Relaxed point defects in CuZnGaSe3 (Cm)

Each is one defect in a periodic cell, named by the atoms that it adds and removes. Nearby atoms may have rearranged, and its site needn't be the most stable one. Unless it was free, the lattice is the bulk crystal's, which may come from another functional.

Zn in place of one Cu atom (Cu15Ga16Se48Zn17, charge +1), relaxed in r2SCAN:
96
Lattice="4.8128 7.9428 -10.1783 -4.8128 7.9428 10.1783 10.7479 7.9428 5.0842" pbc="T T T"
Ga 5.311 9.979 -6.681
Se 2.974 5.961 -6.286
Se 2.971 9.93 -6.286
Se 9.558 11.917 -6.297
Cu 2.411 7.945 -5.081
Se 6.611 9.925 -4.657
Zn 6.017 11.915 -3.35
Zn 6.004 7.939 -3.346
Zn 12.576 13.86 -3.332
Se 10.128 13.903 -2.951
Se 3.548 7.944 -2.942
Se 3.551 11.923 -2.946
Ga 2.918 5.959 -1.603
Ga 2.918 9.929 -1.602
Ga 9.495 11.913 -1.617
Ga 2.976 13.907 -1.612
Ga 9.495 15.887 -1.607
Se 0.589 2.037 -1.235
Se 0.571 5.959 -1.206
Se 7.152 7.945 -1.211
Se 0.572 9.932 -1.206
Se 7.151 11.918 -1.21
Se 0.589 13.851 -1.237
Se 7.15 15.889 -1.21
Cu -0.001 4 0.023
Cu 0.01 7.945 -0.004
Cu 6.585 9.931 -0.016
Cu -0.003 11.892 0.021
Cu 6.597 13.904 -0.006
Se 4.21 5.959 0.434
Se 4.21 9.926 0.435
Se 10.781 11.914 0.431
Se 4.216 13.889 0.444
Se 10.781 15.884 0.435
Zn 3.611 3.984 1.743
Zn 3.605 7.941 1.736
Zn 10.155 9.922 1.69
Zn 3.61 11.898 1.747
Zn 10.179 13.899 1.737
Zn 3.648 15.885 1.732
Zn 10.179 17.865 1.738
Se 1.151 3.984 2.146
Se 1.15 7.945 2.135
Se 7.719 9.934 2.129
Se 1.15 11.903 2.145
Se 7.723 13.903 2.137
Se 7.723 17.872 2.138
Se 1.167 15.888 2.174
Ga 7.071 7.944 3.426
Ga 0.51 5.974 3.48
Ga 0.511 9.915 3.48
Ga 7.085 11.926 3.472
Ga 0.501 13.853 3.496
Ga 7.092 15.887 3.476
Ga 7.087 19.85 3.477
Se -1.834 5.957 3.885
Se 4.746 7.945 3.883
Se -1.833 9.934 3.886
Se 4.745 11.917 3.884
Se 4.743 15.889 3.883
Cu -2.399 3.978 5.091
Cu 4.18 5.958 5.082
Cu -2.394 7.945 5.076
Cu 4.182 9.932 5.082
Cu -2.4 11.913 5.09
Cu 4.18 13.902 5.083
Cu 4.181 17.876 5.084
Se 1.8 5.955 5.518
Se 8.34 7.946 5.526
Se 1.802 9.929 5.518
Se 8.372 11.924 5.518
Se 1.798 13.899 5.521
Se 8.379 15.884 5.517
Se 8.372 19.848 5.524
Zn 1.22 7.942 6.819
Zn 7.762 9.973 6.845
Zn 1.203 11.907 6.827
Zn 7.776 13.909 6.828
Zn 7.776 17.856 6.831
Se -1.251 7.943 7.216
Se 5.315 9.929 7.228
Se -1.262 11.908 7.233
Se 5.32 13.901 7.223
Se 5.319 17.874 7.224
Ga 4.68 15.888 8.549
Ga -1.838 9.922 8.565
Ga 4.681 11.921 8.56
Se 2.338 11.915 8.968
Cu 1.784 9.931 10.172
Cu 1.773 13.901 10.162
Se -0.596 9.938 10.62
Se 5.968 11.908 10.608
Se 5.972 15.884 10.599
Zn 5.342 13.899 11.866
Se 2.907 13.895 12.308
Zn 5.955 15.887 15.214

Ga in place of one Zn atom (Cu16Ga17Se48Zn15, charge +1), relaxed in r2SCAN:
96
Lattice="4.8128 7.9428 -10.1783 -4.8128 7.9428 10.1783 10.7479 7.9428 5.0842" pbc="T T T"
Ga 5.329 9.979 -6.678
Se 2.987 5.966 -6.298
Se 2.987 9.922 -6.3
Se 9.565 11.914 -6.29
Cu 2.419 7.945 -5.087
Cu 8.985 9.931 -5.096
Se 6.612 9.925 -4.646
Zn 6.02 11.926 -3.354
Zn 12.589 13.896 -3.358
Zn 6.004 7.936 -3.339
Se 10.133 13.903 -2.957
Se 3.551 7.943 -2.942
Se 3.56 11.922 -2.945
Ga 2.889 13.913 -1.653
Ga 2.911 5.956 -1.609
Ga 2.911 9.929 -1.61
Ga 9.493 11.923 -1.622
Ga 9.502 15.888 -1.623
Se 7.149 7.944 -1.207
Se 7.145 11.918 -1.206
Se 7.152 15.888 -1.223
Cu 0.008 3.977 -0.009
Cu 6.589 9.929 -0.009
Cu 0.008 11.909 -0.01
Cu 6.596 13.911 -0.01
Cu 6.595 17.865 -0.008
Se 4.209 5.951 0.429
Se 4.209 9.932 0.429
Se 10.788 11.915 0.417
Se 4.201 13.902 0.437
Se 10.786 15.887 0.419
Zn 3.612 7.94 1.74
Zn 10.176 9.93 1.712
Zn 10.198 13.899 1.721
Ga 3.597 15.889 1.724
Zn 10.198 17.875 1.717
Zn 3.596 4.008 1.773
Zn 3.597 11.879 1.77
Se 1.145 3.981 2.133
Se 1.149 7.944 2.124
Se 7.725 9.929 2.132
Se 1.144 11.905 2.132
Se 7.732 13.893 2.128
Se 1.158 15.885 2.137
Se 7.732 17.881 2.128
Ga 7.141 15.887 3.44
Ga 0.511 5.974 3.47
Ga 7.099 7.944 3.473
Ga 0.514 9.914 3.473
Ga 7.1 11.905 3.476
Ga 0.515 13.849 3.501
Ga 7.098 19.868 3.474
Se -1.832 5.955 3.876
Se 4.754 7.944 3.879
Se -1.83 9.932 3.876
Se 11.308 9.934 3.87
Se 4.754 11.918 3.887
Se 11.315 13.902 3.872
Se 4.743 15.887 3.853
Se 11.314 17.87 3.87
Se 11.309 21.839 3.87
Cu -2.388 3.97 5.082
Cu 4.184 5.963 5.081
Cu 4.185 9.928 5.08
Cu -2.387 11.918 5.083
Cu 4.174 13.899 5.083
Cu 10.745 15.887 5.075
Se 1.802 5.955 5.509
Se 8.387 7.941 5.523
Se 1.804 9.932 5.512
Se 8.38 11.911 5.518
Se 1.8 13.893 5.533
Se 8.356 15.885 5.516
Se 8.379 19.858 5.516
Zn 1.218 7.944 6.805
Zn 7.775 9.927 6.818
Zn 1.204 11.897 6.834
Zn 7.773 13.89 6.821
Zn 7.774 17.879 6.821
Se -1.249 7.942 7.208
Se 5.319 9.929 7.221
Se -1.256 11.905 7.237
Se 5.313 13.904 7.219
Se 5.314 17.871 7.218
Ga -1.926 9.913 8.527
Ga 4.68 11.909 8.556
Ga 4.68 15.888 8.56
Se 2.334 11.914 8.976
Cu -4.798 7.943 10.161
Cu 1.776 13.903 10.171
Cu 8.349 15.886 10.153
Se -0.613 9.93 10.615
Se 5.975 11.918 10.594
Se 5.971 15.886 10.598
Zn 5.362 13.901 11.891
Se 2.912 13.901 12.311

Cu in place of one Zn atom (Cu17Ga16Se48Zn15, charge -1), relaxed in r2SCAN:
96
Lattice="4.8128 7.9428 -10.1783 -4.8128 7.9428 10.1783 10.7479 7.9428 5.0842" pbc="T T T"
Ga 5.332 9.878 -6.733
Se 2.979 5.956 -6.302
Se 9.559 11.916 -6.304
Cu 2.419 7.947 -5.101
Se 6.617 9.933 -4.673
Zn 6.021 7.945 -3.367
Zn 6.014 11.908 -3.36
Zn 12.596 13.906 -3.361
Se 3.558 7.947 -2.954
Se 3.553 11.92 -2.956
Se 10.136 13.9 -2.955
Ga 2.93 5.956 -1.621
Ga 2.93 9.936 -1.619
Ga 9.502 11.91 -1.618
Ga 2.954 13.9 -1.568
Ga 9.494 15.891 -1.622
Se 0.588 1.987 -1.212
Se 0.581 5.959 -1.214
Se 7.157 7.946 -1.215
Se 0.582 9.935 -1.21
Se 7.158 11.923 -1.216
Se 0.585 13.909 -1.213
Se 7.156 15.887 -1.213
Se 13.727 17.881 -1.22
Cu 0.019 3.97 -0.003
Cu 0.016 7.945 -0.007
Cu 6.591 9.935 -0.009
Cu 0.019 11.924 -0.002
Cu 6.565 13.899 -0.007
Cu 0.029 15.891 0.016
Se 4.207 5.952 0.43
Se 4.208 9.928 0.431
Se 10.784 11.918 0.43
Se 10.785 15.889 0.422
Se 4.206 13.939 0.457
Zn 3.624 3.926 1.708
Zn 3.611 7.94 1.727
Zn 10.194 9.93 1.742
Zn 3.621 11.95 1.709
Zn 10.173 13.906 1.732
Cu 3.583 15.875 1.728
Zn 10.174 17.868 1.736
Se 1.153 3.962 2.147
Se 1.152 7.95 2.14
Se 7.73 9.936 2.136
Se 1.154 11.93 2.146
Se 7.726 13.908 2.135
Se 1.202 15.89 2.122
Se 7.726 17.87 2.137
Ga 0.52 13.959 3.448
Ga 0.524 5.951 3.467
Ga 7.096 7.946 3.468
Ga 0.519 9.948 3.467
Ga 7.086 11.93 3.466
Ga 7.032 15.886 3.49
Ga 7.088 19.848 3.468
Se 4.712 15.887 3.837
Se -1.823 5.962 3.879
Se 4.749 7.946 3.871
Se -1.828 9.932 3.877
Se 4.745 11.916 3.875
Cu -2.397 3.977 5.082
Cu 4.186 5.958 5.077
Cu -2.387 7.947 5.091
Cu 4.186 9.932 5.079
Cu -2.395 11.916 5.084
Cu 4.196 13.923 5.071
Cu 4.191 17.853 5.067
Se 1.803 5.958 5.519
Se 8.386 7.944 5.504
Se 1.802 9.932 5.517
Se 8.38 11.917 5.512
Se 1.806 13.901 5.509
Se 8.385 15.884 5.512
Se 8.38 19.858 5.515
Zn 1.196 7.945 6.826
Zn 7.784 9.927 6.815
Zn 1.201 11.927 6.817
Zn 7.782 13.903 6.823
Zn 7.781 17.866 6.818
Se -1.254 7.945 7.234
Se 5.324 9.938 7.225
Se -1.258 11.915 7.224
Se 5.324 13.9 7.222
Se 5.324 17.875 7.221
Ga -1.856 9.932 8.611
Ga 4.686 11.924 8.564
Ga 4.693 15.887 8.557
Se 2.342 11.908 8.963
Cu 1.753 9.93 10.175
Cu 1.779 13.898 10.168
Se -0.607 9.882 10.637
Se 5.971 11.911 10.61
Se 5.975 15.886 10.606
Zn 5.38 13.898 11.92
Se 2.916 13.9 12.314

One Cu vacancy (Cu15Ga16Se48Zn16, charge -1), relaxed in r2SCAN:
95
Lattice="4.8128 7.9428 -10.1783 -4.8128 7.9428 10.1783 10.7479 7.9428 5.0842" pbc="T T T"
Ga 5.336 9.88 -6.721
Se 2.987 5.956 -6.309
Se 2.984 9.93 -6.307
Se 9.559 11.913 -6.305
Cu 2.418 7.942 -5.104
Se 6.606 9.926 -4.659
Zn 6.016 7.94 -3.356
Zn 6.008 11.912 -3.361
Zn 12.606 13.962 -3.388
Se 3.553 7.942 -2.953
Se 3.553 11.917 -2.952
Se 10.14 13.9 -2.952
Ga 2.917 5.951 -1.62
Ga 2.915 9.935 -1.622
Ga 9.502 11.915 -1.614
Ga 2.861 13.898 -1.61
Ga 9.498 15.884 -1.619
Se 0.568 1.862 -1.157
Se 0.573 5.938 -1.196
Se 7.152 7.943 -1.211
Se 0.572 9.947 -1.197
Se 7.152 11.914 -1.217
Se 0.565 14.027 -1.156
Se 7.152 15.885 -1.218
Cu 0.027 3.898 -0.045
Cu 0.01 7.943 -0.014
Cu 6.59 9.93 -0.003
Cu 0.026 11.987 -0.047
Cu 6.578 13.899 -0.01
Se 4.203 5.95 0.428
Se 4.201 9.933 0.426
Se 10.781 11.906 0.434
Se 4.197 13.914 0.421
Se 10.78 15.88 0.432
Zn 3.6 3.952 1.728
Zn 3.609 7.941 1.731
Zn 3.601 11.932 1.723
Zn 10.186 13.889 1.743
Zn 3.532 15.887 1.74
Zn 10.188 17.868 1.74
Zn 10.223 9.931 1.798
Se 1.143 3.957 2.128
Se 1.146 7.943 2.137
Se 7.731 9.921 2.137
Se 1.143 11.929 2.126
Se 7.724 13.896 2.135
Se 1.097 15.888 2.092
Se 7.725 17.871 2.133
Ga 0.518 5.94 3.467
Ga 7.102 7.944 3.521
Ga 0.516 9.948 3.465
Ga 7.097 11.897 3.471
Ga 0.526 13.951 3.454
Ga 7.078 15.886 3.465
Ga 7.095 19.87 3.468
Se -1.831 5.961 3.874
Se 4.742 7.943 3.872
Se 4.746 11.915 3.87
Se 4.733 15.886 3.866
Cu -2.397 3.971 5.079
Cu 4.187 5.958 5.082
Cu -2.399 7.943 5.092
Cu 4.188 9.929 5.081
Cu -2.396 11.915 5.077
Cu 4.177 13.901 5.077
Cu 4.176 17.869 5.078
Se 1.801 5.957 5.517
Se 8.447 7.941 5.48
Se 1.802 9.926 5.514
Se 8.382 11.898 5.515
Se 1.794 13.899 5.518
Se 8.369 15.884 5.511
Se 8.381 19.874 5.512
Zn 1.183 7.942 6.82
Zn 7.795 9.865 6.792
Zn 1.196 11.913 6.816
Zn 7.779 13.885 6.812
Zn 7.779 17.885 6.806
Se -1.259 7.944 7.235
Se 5.328 9.925 7.227
Se -1.259 11.915 7.223
Se 5.317 13.898 7.223
Se 5.318 17.869 7.224
Ga -1.948 9.934 8.566
Ga 4.69 11.91 8.565
Ga 4.691 15.883 8.577
Se 2.339 11.913 8.96
Se 8.915 17.868 8.955
Cu 1.765 9.927 10.167
Cu 1.778 13.898 10.175
Se -0.615 9.916 10.599
Se 5.968 11.916 10.615
Se 5.966 15.883 10.618
Zn 5.409 13.893 11.978
Se 2.916 13.908 12.318
